Relaxed structures: Pm-3n Nb3Ge(111) on P63/mmc SrAgP(0001)

2 cells of Nb3Ge(111) on 6 of SrAgP(0001), with [10-1] along [01-10]; the film is strained by +4.8% and +4.8% in the plane and −3.9% along its normal. The learned potential PET-MAD placed the film on the substrate, for up to three pairs of terminations. DFT then relaxed up to 6 Å on each side of the interface, with the rest of the substrate held and the rest of the film rigid, and the same atoms of each slab alone.

The interface (36 Ag, 16 Ge, 48 Nb, 36 P and 36 Sr atoms), relaxed in r2SCAN+rVV10:
172
Lattice="-6.591 -3.8053 0 6.591 -11.4159 0 0 0 50.4" pbc="T T F"
Ag 2.582 -8.658 7.064
Ag 0.385 -4.852 7.064
Ag -1.812 -1.047 7.064
P 4.33 -10.185 7.683
P 2.133 -6.38 7.683
P -0.064 -2.574 7.683
Sr 4.293 -7.67 9.373
Sr 2.095 -3.865 9.373
Sr -0.101 -0.06 9.373
Sr 2.293 -11.36 9.467
Sr 0.096 -7.555 9.467
Sr -2.101 -3.749 9.467
P 0.017 -12.674 11.432
Ag -0.014 -10.156 11.394
P -2.18 -8.869 11.432
Ag -2.211 -6.35 11.394
P -4.377 -5.064 11.432
Ag -4.408 -2.545 11.394
Ag 4.421 -10.134 11.477
P 2.186 -8.885 11.53
Ag 2.224 -6.329 11.477
P -0.011 -5.08 11.53
Ag 0.027 -2.523 11.477
P -2.208 -1.274 11.53
Sr 2.197 -11.416 13.518
Sr 0 -7.611 13.518
Sr 4.394 -7.611 13.518
Sr -2.197 -3.805 13.518
Sr 2.197 -3.805 13.518
Sr 0 0 13.518
Ag 0 -12.684 15.58
P 0 -10.147 15.58
P 4.394 -10.147 15.58
Ag -2.197 -8.879 15.58
Ag 2.197 -8.879 15.58
P -2.197 -6.342 15.58
P 2.197 -6.342 15.58
Ag -4.394 -5.074 15.58
Ag 0 -5.074 15.58
P -4.394 -2.537 15.58
P 0 -2.537 15.58
Ag -2.197 -1.268 15.58
Sr 2.197 -11.416 17.643
Sr 0 -7.611 17.643
Sr 4.394 -7.611 17.643
Sr -2.197 -3.805 17.643
Sr 2.197 -3.805 17.643
Sr 0 0 17.643
P 0 -12.684 19.706
Ag 0 -10.147 19.706
Ag 4.394 -10.147 19.706
P -2.197 -8.879 19.706
P 2.197 -8.879 19.706
Ag -2.197 -6.342 19.706
Ag 2.197 -6.342 19.706
P -4.394 -5.074 19.706
P 0 -5.074 19.706
Ag -4.394 -2.537 19.706
Ag 0 -2.537 19.706
P -2.197 -1.268 19.706
Sr 2.197 -11.416 21.769
Sr 0 -7.611 21.769
Sr 4.394 -7.611 21.769
Sr -2.197 -3.805 21.769
Sr 2.197 -3.805 21.769
Sr 0 0 21.769
Ag 0 -12.684 23.832
P 0 -10.147 23.832
P 4.394 -10.147 23.832
Ag -2.197 -8.879 23.832
Ag 2.197 -8.879 23.832
P -2.197 -6.342 23.832
P 2.197 -6.342 23.832
Ag -4.394 -5.074 23.832
Ag 0 -5.074 23.832
P -4.394 -2.537 23.832
P 0 -2.537 23.832
Ag -2.197 -1.268 23.832
Sr 2.197 -11.416 25.895
Sr 0 -7.611 25.895
Sr 4.394 -7.611 25.895
Sr -2.197 -3.805 25.895
Sr 2.197 -3.805 25.895
Sr 0 0 25.895
P 4.391 -12.681 27.739
P -0.017 -12.658 27.922
Ag 4.359 -10.143 27.879
P -4.375 -5.094 27.866
Ag -4.368 -2.589 27.866
Ag -0.024 -2.512 27.861
P -2.186 -8.868 28.031
P 2.182 -8.863 28.008
P 0.015 -5.078 27.995
Ag -0.042 -10.092 28.131
Ag -2.171 -6.384 28.144
Ag 2.254 -6.311 28.054
Sr -0.022 -15.099 29.844
Sr 2.203 -11.593 29.818
Sr -2.025 -3.788 30.037
Sr 1.842 -3.606 30.104
Sr 4.3 -7.961 30.225
Sr 0.448 -7.269 30.408
Ag -2.176 -8.738 30.629
P 4.448 -12.549 31.441
Ag -4.394 -4.769 31.692
P 1.771 -9.929 32.136
Ag 0.004 -12.612 32.298
P 0.097 -4.742 32.506
Nb 4.142 -10.623 32.992
Nb -2.457 -6.81 33.007
Nb 2.995 -5.742 33.016
Nb -0.381 -1.773 33.033
Nb -0.479 -9.296 33.078
Nb -3.614 -2.256 33.083
Ge 2.301 -8.366 33.86
Ge -4.358 -4.848 34.132
Nb 1.792 -11.493 34.265
Nb -0.114 -6.687 34.282
Nb 1.76 -3.902 34.349
Nb -1.577 -3.76 34.324
Nb -0.043 -14.435 34.4
Nb -1.623 -11.267 34.35
Ge 4.432 -12.418 35.131
Ge -2.152 -8.555 35.181
Nb 3.957 -9.564 35.735
Nb 0.547 -9.584 35.776
Nb 2.206 -6.574 35.837
Nb -2.582 -5.789 35.843
Nb -4.396 -2.775 35.806
Nb 0.494 -2.022 35.859
Ge 0.051 -12.365 36.499
Ge 0.035 -4.779 36.52
Nb 2.749 -11.403 37.201
Nb 6.118 -11.402 37.184
Nb -2.144 -10.527 37.186
Nb -3.857 -7.635 37.218
Nb -0.46 -7.601 37.198
Nb -2.147 -2.912 37.209
Ge 2.237 -8.573 37.926
Ge -4.354 -4.768 37.926
Nb 1.74 -13.319 38.633
Nb 0.012 -10.436 38.634
Nb 4.969 -9.569 38.634
Nb -1.622 -5.763 38.634
Nb 1.74 -5.709 38.633
Nb 0.012 -2.825 38.634
Ge 4.437 -12.377 39.357
Ge -2.154 -8.572 39.357
Nb 2.244 -10.554 40.106
Nb 0.519 -7.587 40.099
Nb 3.951 -7.573 40.1
Nb -4.347 -6.749 40.106
Nb -6.072 -3.781 40.099
Nb -2.64 -3.768 40.1
Ge 0.044 -12.378 40.686
Ge 0.044 -4.767 40.686
Nb 2.701 -13.269 41.53
Nb 4.537 -10.427 41.527
Nb -0.518 -9.631 41.526
Nb -2.054 -6.621 41.527
Nb 2.701 -5.659 41.53
Nb -0.518 -2.021 41.526
Ge 2.24 -8.569 42.014
Ge -4.351 -4.763 42.014
Nb 0.192 -14.253 42.767
Nb -1.648 -11.576 42.769
Nb 1.583 -11.295 42.761
Nb 0.192 -6.643 42.767
Nb -1.648 -3.966 42.769
Nb 1.583 -3.684 42.761
Ge 4.44 -12.372 43.382
Ge -2.151 -8.566 43.382

The strained slab of Pm-3n Nb3Ge(111) alone (16 Ge and 48 Nb atoms), relaxed in r2SCAN+rVV10:
64
Lattice="-6.591 -3.8053 0 6.591 -11.4159 0 0 0 24" pbc="T T F"
Nb 4.134 -10.72 6.891
Nb -0.582 -9.152 6.88
Nb -2.455 -6.914 6.891
Nb 3.147 -5.882 6.896
Nb -3.445 -2.08 6.898
Nb -0.585 -1.543 6.878
Ge 2.228 -8.579 7.477
Ge -4.366 -4.775 7.479
Nb -0.152 -14.347 8.173
Nb 1.848 -11.591 8.159
Nb -1.52 -11.228 8.173
Nb -0.153 -6.734 8.171
Nb 1.848 -3.979 8.159
Nb -1.519 -3.618 8.172
Ge 4.444 -12.384 9.036
Ge -2.147 -8.578 9.036
Nb 0.566 -9.579 9.5
Nb 3.96 -9.544 9.48
Nb 2.235 -6.616 9.491
Nb -2.632 -5.738 9.48
Nb -4.356 -2.812 9.491
Nb 0.566 -1.969 9.501
Ge 0.058 -12.389 10.296
Ge 0.058 -4.779 10.297
Nb 2.741 -11.395 10.966
Nb 6.163 -11.406 10.96
Nb -2.142 -10.542 10.963
Nb -3.85 -7.59 10.966
Nb -0.428 -7.601 10.961
Nb -2.142 -2.931 10.964
Ge 2.245 -8.58 11.671
Ge -4.346 -4.774 11.671
Nb 1.748 -13.326 12.379
Nb 0.02 -10.443 12.379
Nb 4.977 -9.575 12.38
Nb -1.614 -5.77 12.38
Nb 1.748 -5.715 12.379
Nb 0.02 -2.832 12.379
Ge 4.444 -12.383 13.103
Ge -2.147 -8.578 13.103
Nb 0.527 -7.593 13.844
Nb 3.959 -7.58 13.846
Nb -6.064 -3.788 13.844
Nb -2.632 -3.775 13.846
Nb 2.252 -10.561 13.852
Nb -4.339 -6.756 13.852
Ge 0.051 -12.384 14.431
Ge 0.051 -4.774 14.431
Nb 2.708 -13.276 15.276
Nb 4.544 -10.433 15.273
Nb -0.511 -9.638 15.271
Nb -2.047 -6.628 15.273
Nb 2.708 -5.665 15.276
Nb -0.511 -2.027 15.271
Ge 2.247 -8.575 15.759
Ge -4.344 -4.77 15.759
Nb 0.2 -14.26 16.512
Nb -1.64 -11.583 16.515
Nb 1.59 -11.302 16.506
Nb 0.2 -6.649 16.512
Nb -1.64 -3.972 16.515
Nb 1.59 -3.691 16.506
Ge 4.447 -12.378 17.128
Ge -2.144 -8.573 17.128

The interface (36 Ag, 16 Ge, 48 Nb, 36 P and 36 Sr atoms), relaxed in r2SCAN+rVV10:
172
Lattice="-6.591 -3.8053 0 6.591 -11.4159 0 0 0 50.4" pbc="T T F"
Sr 0.087 -15.169 7.438
Sr -2.11 -11.363 7.438
Sr -4.307 -7.558 7.438
Ag 2.08 -8.948 8.891
Ag -0.117 -5.142 8.891
Ag -2.314 -1.337 8.891
P 4.395 -10.147 8.964
P 2.198 -6.341 8.964
P 0.001 -2.536 8.964
Ag 0.084 -12.635 9.178
Ag -2.113 -8.83 9.178
Ag -4.31 -5.025 9.178
P -0.034 -10.166 9.326
P -2.231 -6.36 9.326
P -4.428 -2.555 9.326
Sr 2.239 -11.392 11.128
Sr 0.042 -7.587 11.128
Sr -2.155 -3.782 11.128
Sr 4.361 -7.631 11.188
Sr 2.164 -3.825 11.188
Sr -0.033 -0.02 11.188
P 0 -12.684 13.216
Ag 0 -10.147 13.216
Ag 4.394 -10.147 13.216
P -2.197 -8.879 13.216
P 2.197 -8.879 13.216
Ag -2.197 -6.342 13.216
Ag 2.197 -6.342 13.216
P -4.394 -5.074 13.216
P 0 -5.074 13.216
Ag -4.394 -2.537 13.216
Ag 0 -2.537 13.216
P -2.197 -1.268 13.216
Sr 2.197 -11.416 15.279
Sr 0 -7.611 15.279
Sr 4.394 -7.611 15.279
Sr -2.197 -3.805 15.279
Sr 2.197 -3.805 15.279
Sr 0 0 15.279
Ag 0 -12.684 17.342
P 0 -10.147 17.342
P 4.394 -10.147 17.342
Ag -2.197 -8.879 17.342
Ag 2.197 -8.879 17.342
P -2.197 -6.342 17.342
P 2.197 -6.342 17.342
Ag -4.394 -5.074 17.342
Ag 0 -5.074 17.342
P -4.394 -2.537 17.342
P 0 -2.537 17.342
Ag -2.197 -1.268 17.342
Sr 2.197 -11.416 19.405
Sr 0 -7.611 19.405
Sr 4.394 -7.611 19.405
Sr -2.197 -3.805 19.405
Sr 2.197 -3.805 19.405
Sr 0 0 19.405
P 0 -12.684 21.467
Ag 0 -10.147 21.467
Ag 4.394 -10.147 21.467
P -2.197 -8.879 21.467
P 2.197 -8.879 21.467
Ag -2.197 -6.342 21.467
Ag 2.197 -6.342 21.467
P -4.394 -5.074 21.467
P 0 -5.074 21.467
Ag -4.394 -2.537 21.467
Ag 0 -2.537 21.467
P -2.197 -1.268 21.467
Sr 2.197 -11.416 23.53
Sr 0 -7.611 23.53
Sr 4.394 -7.611 23.53
Sr -2.197 -3.805 23.53
Sr 2.197 -3.805 23.53
Sr 0 0 23.53
Ag 0 -12.684 25.593
P 0 -10.147 25.593
P 4.394 -10.147 25.593
Ag -2.197 -8.879 25.593
Ag 2.197 -8.879 25.593
P -2.197 -6.342 25.593
P 2.197 -6.342 25.593
Ag -4.394 -5.074 25.593
Ag 0 -5.074 25.593
P -4.394 -2.537 25.593
P 0 -2.537 25.593
Ag -2.197 -1.268 25.593
Sr -2.26 -3.832 27.438
Sr 2.217 -11.533 27.588
Sr -2.064 -11.364 27.642
Sr 0.041 -7.529 27.663
Sr 6.549 -11.419 27.79
Sr 2.15 -3.81 27.861
P 2.41 -8.964 28.912
P -2.176 -1.593 29.35
P -0.05 -12.734 29.885
P 0.421 -5.421 29.93
P -2.394 -8.813 29.966
P -4.673 -4.911 29.954
Ag 2.228 -13.716 30.277
Ag 2.336 -6.919 30.258
Sr 0.309 -9.873 30.494
Sr 4.037 -10.545 30.83
Sr -1.918 -4.205 30.788
Ag -0.37 -1.384 31.038
Ag -3.918 -6.951 31.169
Ag -1.882 -11.621 31.286
Ag -1.001 -7.133 31.266
Nb 0.946 -5.297 32.436
Nb 0.647 -12.854 32.509
Nb -2.787 -9.286 32.519
Nb -4.762 -4.263 32.545
Nb -2.791 -1.865 32.726
Nb 1.908 -8.126 32.808
Ge -0.047 -2.609 33.397
Ge -0.051 -10.139 33.52
Nb 6.035 -11.003 33.919
Nb 2.645 -11.236 33.983
Nb 4.218 -8.163 34.029
Nb -3.869 -7.314 34.005
Nb -0.449 -7.149 34.006
Nb -2.459 -4.328 34.011
Ge 2.051 -13.926 34.748
Ge 2.2 -6.244 34.782
Nb -1.766 -1.508 35.349
Nb -0.092 -12.088 35.403
Nb -1.708 -9.083 35.416
Nb 1.705 -9.116 35.399
Nb -4.973 -5.366 35.354
Nb -0.09 -4.478 35.366
Ge 4.343 -10.146 36.113
Ge -2.249 -6.309 36.122
Nb 0.428 -14.907 36.776
Nb 2.134 -11.989 36.778
Nb 0.46 -7.274 36.803
Nb 3.851 -7.26 36.804
Nb 2.14 -4.336 36.776
Nb -2.779 -3.478 36.767
Ge -0.064 -10.109 37.515
Ge -0.064 -2.499 37.515
Nb -0.568 -12.973 38.223
Nb 4.295 -12.052 38.222
Nb 2.662 -9.114 38.222
Nb -2.296 -8.247 38.222
Nb -0.568 -5.363 38.223
Nb -3.929 -5.309 38.222
Ge 2.13 -13.916 38.946
Ge 2.13 -6.306 38.946
Nb -1.787 -11.094 39.689
Nb 1.648 -11.106 39.695
Nb -0.06 -8.128 39.687
Nb -1.787 -3.483 39.689
Nb 1.648 -3.496 39.695
Nb -0.06 -0.518 39.687
Ge 4.327 -10.112 40.275
Ge -2.264 -6.307 40.275
Nb 0.391 -13.028 41.116
Nb 3.771 -12.859 41.119
Nb -2.82 -9.054 41.119
Nb 2.23 -8.252 41.114
Nb 0.391 -5.417 41.116
Nb -4.361 -4.447 41.114
Ge -0.069 -10.11 41.603
Ge -0.069 -2.499 41.603
Nb 2.62 -10.904 42.349
Nb -3.971 -7.098 42.349
Nb 5.878 -11.178 42.355
Nb 4.479 -8.246 42.358
Nb -0.713 -7.373 42.355
Nb -2.112 -4.441 42.358
Ge 2.124 -13.916 42.971
Ge 2.124 -6.306 42.971

The interface (36 Ag, 16 Ge, 48 Nb, 36 P and 36 Sr atoms), relaxed in r2SCAN+rVV10:
172
Lattice="-6.591 -3.8053 0 6.591 -11.4159 0 0 0 50.4" pbc="T T F"
Ag 2.582 -8.658 7.153
Ag 0.385 -4.852 7.153
Ag -1.812 -1.047 7.153
P 4.33 -10.185 7.772
P 2.133 -6.38 7.772
P -0.064 -2.574 7.772
Sr 4.293 -7.67 9.462
Sr 2.095 -3.865 9.462
Sr -0.101 -0.06 9.462
Sr 2.293 -11.36 9.556
Sr 0.096 -7.555 9.556
Sr -2.101 -3.749 9.556
P 0.017 -12.674 11.521
Ag -0.014 -10.156 11.483
P -2.18 -8.869 11.521
Ag -2.211 -6.35 11.483
P -4.377 -5.064 11.521
Ag -4.408 -2.545 11.483
Ag 4.421 -10.134 11.566
P 2.186 -8.885 11.619
Ag 2.224 -6.329 11.566
P -0.011 -5.08 11.619
Ag 0.027 -2.523 11.566
P -2.208 -1.274 11.619
Sr 2.197 -11.416 13.607
Sr 0 -7.611 13.607
Sr 4.394 -7.611 13.607
Sr -2.197 -3.805 13.607
Sr 2.197 -3.805 13.607
Sr 0 0 13.607
Ag 0 -12.684 15.669
P 0 -10.147 15.669
P 4.394 -10.147 15.669
Ag -2.197 -8.879 15.669
Ag 2.197 -8.879 15.669
P -2.197 -6.342 15.669
P 2.197 -6.342 15.669
Ag -4.394 -5.074 15.669
Ag 0 -5.074 15.669
P -4.394 -2.537 15.669
P 0 -2.537 15.669
Ag -2.197 -1.268 15.669
Sr 2.197 -11.416 17.732
Sr 0 -7.611 17.732
Sr 4.394 -7.611 17.732
Sr -2.197 -3.805 17.732
Sr 2.197 -3.805 17.732
Sr 0 0 17.732
P 0 -12.684 19.795
Ag 0 -10.147 19.795
Ag 4.394 -10.147 19.795
P -2.197 -8.879 19.795
P 2.197 -8.879 19.795
Ag -2.197 -6.342 19.795
Ag 2.197 -6.342 19.795
P -4.394 -5.074 19.795
P 0 -5.074 19.795
Ag -4.394 -2.537 19.795
Ag 0 -2.537 19.795
P -2.197 -1.268 19.795
Sr 2.197 -11.416 21.858
Sr 0 -7.611 21.858
Sr 4.394 -7.611 21.858
Sr -2.197 -3.805 21.858
Sr 2.197 -3.805 21.858
Sr 0 0 21.858
Ag 0 -12.684 23.921
P 0 -10.147 23.921
P 4.394 -10.147 23.921
Ag -2.197 -8.879 23.921
Ag 2.197 -8.879 23.921
P -2.197 -6.342 23.921
P 2.197 -6.342 23.921
Ag -4.394 -5.074 23.921
Ag 0 -5.074 23.921
P -4.394 -2.537 23.921
P 0 -2.537 23.921
Ag -2.197 -1.268 23.921
Sr 2.197 -11.416 25.984
Sr 0 -7.611 25.984
Sr 4.394 -7.611 25.984
Sr -2.197 -3.805 25.984
Sr 2.197 -3.805 25.984
Sr 0 0 25.984
Ag 2.188 -13.948 27.975
P -0.003 -12.665 28.001
P 4.377 -12.673 27.982
P -2.206 -8.905 28.032
P -4.387 -5.09 28.034
P -0.021 -5.106 28.045
Ag 4.333 -10.065 28.108
P 2.151 -8.894 28.065
Ag -2.158 -6.375 28.098
Ag 2.168 -6.437 28.058
Ag -0.045 -2.565 28.086
Ag -0.02 -10.132 28.2
Sr 6.527 -11.354 29.833
Sr 2.182 -3.94 29.803
Sr -2.325 -3.743 30.085
Sr 2.245 -11.54 30.152
Sr -2.243 -11.279 30.343
Sr 0.028 -7.586 30.528
Ag 0.254 -2.546 31.608
P 0.227 -10.345 31.867
Ag 4.428 -10.149 32.053
Ag -3.144 -7.831 32.391
P 0.278 -14.847 32.65
P -2.092 -5.236 32.599
Ge 2.337 -6.453 32.862
Ge -3.981 -2.445 32.868
Nb 0.103 -12.289 33.516
Nb 2.033 -9.625 33.521
Nb 0.148 -4.601 33.523
Nb -1.118 -9.26 33.637
Nb -4.457 -5.498 33.556
Nb -1.308 -1.408 33.586
Ge 4.621 -10.235 34.619
Ge -1.804 -6.587 34.554
Nb -2.337 -3.604 34.798
Nb 2.447 -12.134 34.919
Nb 0.893 -7.594 34.884
Nb 4.246 -7.396 34.867
Nb 2.418 -4.566 34.981
Nb -5.647 -3.636 35.004
Ge 0.318 -2.645 35.621
Ge 0.335 -10.341 35.699
Nb 4.739 -12.275 36.341
Nb -0.124 -5.473 36.307
Nb -3.566 -5.445 36.33
Nb -0.16 -13.112 36.382
Nb 2.945 -9.257 36.371
Nb -1.896 -8.534 36.357
Ge 2.501 -6.487 37.089
Ge -4.034 -2.652 37.096
Nb 2.002 -3.645 37.744
Nb 1.994 -11.259 37.779
Nb -1.386 -11.245 37.762
Nb 0.322 -8.348 37.766
Nb -1.345 -3.624 37.756
Nb 0.338 -0.742 37.796
Ge 4.717 -10.277 38.487
Ge -1.874 -6.472 38.487
Nb 0.828 -13.098 39.194
Nb -2.374 -9.307 39.194
Nb 2.508 -8.43 39.191
Nb 0.828 -5.487 39.194
Nb -4.083 -4.625 39.191
Nb -2.374 -1.696 39.194
Ge 0.32 -10.278 39.892
Ge 0.32 -2.667 39.892
Nb 6.397 -11.28 40.686
Nb 3.006 -11.23 40.681
Nb 4.747 -8.322 40.678
Nb -0.194 -7.475 40.686
Nb -3.585 -7.424 40.681
Nb -1.844 -4.517 40.678
Ge 2.522 -6.475 41.134
Ge -4.069 -2.67 41.134
Nb 0.475 -12.228 42.09
Nb -1.456 -9.434 42.09
Nb 1.947 -9.166 42.088
Nb -4.644 -5.36 42.088
Nb 0.475 -4.618 42.09
Nb -1.456 -1.824 42.09
Ge 4.712 -10.275 42.666
Ge -1.879 -6.469 42.666
Nb 2.776 -12.377 43.29
Nb -3.814 -8.572 43.29
Nb 3.865 -7.556 43.293
Nb 0.899 -7.093 43.278
Nb -2.726 -3.751 43.293
Nb -5.692 -3.287 43.278

The strained slab of Pm-3n Nb3Ge(111) alone (16 Ge and 48 Nb atoms), relaxed in r2SCAN+rVV10:
64
Lattice="-6.591 -3.8053 0 6.591 -11.4159 0 0 0 24" pbc="T T F"
Ge 2.445 -6.463 6.959
Ge -4.146 -2.658 6.959
Nb 0.062 -12.013 7.506
Nb 1.904 -9.604 7.539
Nb -1.17 -9.211 7.519
Nb -4.687 -5.798 7.539
Nb 0.062 -4.403 7.506
Nb -1.17 -1.601 7.519
Ge 4.661 -10.272 8.175
Ge -1.929 -6.467 8.175
Nb 2.303 -12.132 8.78
Nb 0.822 -7.57 8.776
Nb 4.205 -7.343 8.77
Nb 2.303 -4.521 8.78
Nb -5.769 -3.765 8.776
Nb -2.386 -3.538 8.77
Ge 0.243 -10.281 9.633
Ge 0.243 -2.671 9.633
Nb -0.246 -13.112 10.167
Nb 4.63 -12.243 10.169
Nb 2.952 -9.285 10.168
Nb -1.961 -8.438 10.169
Nb -3.639 -5.48 10.168
Nb -0.246 -5.502 10.167
Ge 2.45 -6.477 10.944
Ge -4.141 -2.672 10.944
Nb -1.452 -11.265 11.622
Nb 1.948 -11.266 11.629
Nb 0.25 -8.315 11.623
Nb -1.452 -3.654 11.622
Nb 1.948 -3.655 11.629
Nb 0.25 -0.704 11.623
Ge 4.647 -10.277 12.324
Ge -1.944 -6.472 12.324
Nb 0.758 -13.097 13.031
Nb -2.444 -9.306 13.031
Nb 2.438 -8.43 13.028
Nb 0.758 -5.487 13.031
Nb -4.153 -4.624 13.028
Nb -2.444 -1.696 13.031
Ge 0.251 -10.278 13.729
Ge 0.251 -2.667 13.729
Nb 6.327 -11.28 14.523
Nb 2.937 -11.229 14.518
Nb 4.677 -8.322 14.515
Nb -0.264 -7.475 14.523
Nb -3.654 -7.424 14.518
Nb -1.914 -4.517 14.515
Ge 2.452 -6.475 14.971
Ge -4.138 -2.67 14.971
Nb 0.406 -12.228 15.927
Nb -1.526 -9.434 15.927
Nb 1.877 -9.165 15.925
Nb -4.714 -5.36 15.925
Nb 0.406 -4.618 15.927
Nb -1.526 -1.824 15.927
Ge 4.642 -10.275 16.503
Ge -1.949 -6.469 16.503
Nb 0.829 -14.703 17.115
Nb 2.707 -12.377 17.127
Nb 3.795 -7.556 17.13
Nb 0.829 -7.093 17.115
Nb 2.707 -4.767 17.127
Nb -2.796 -3.751 17.13
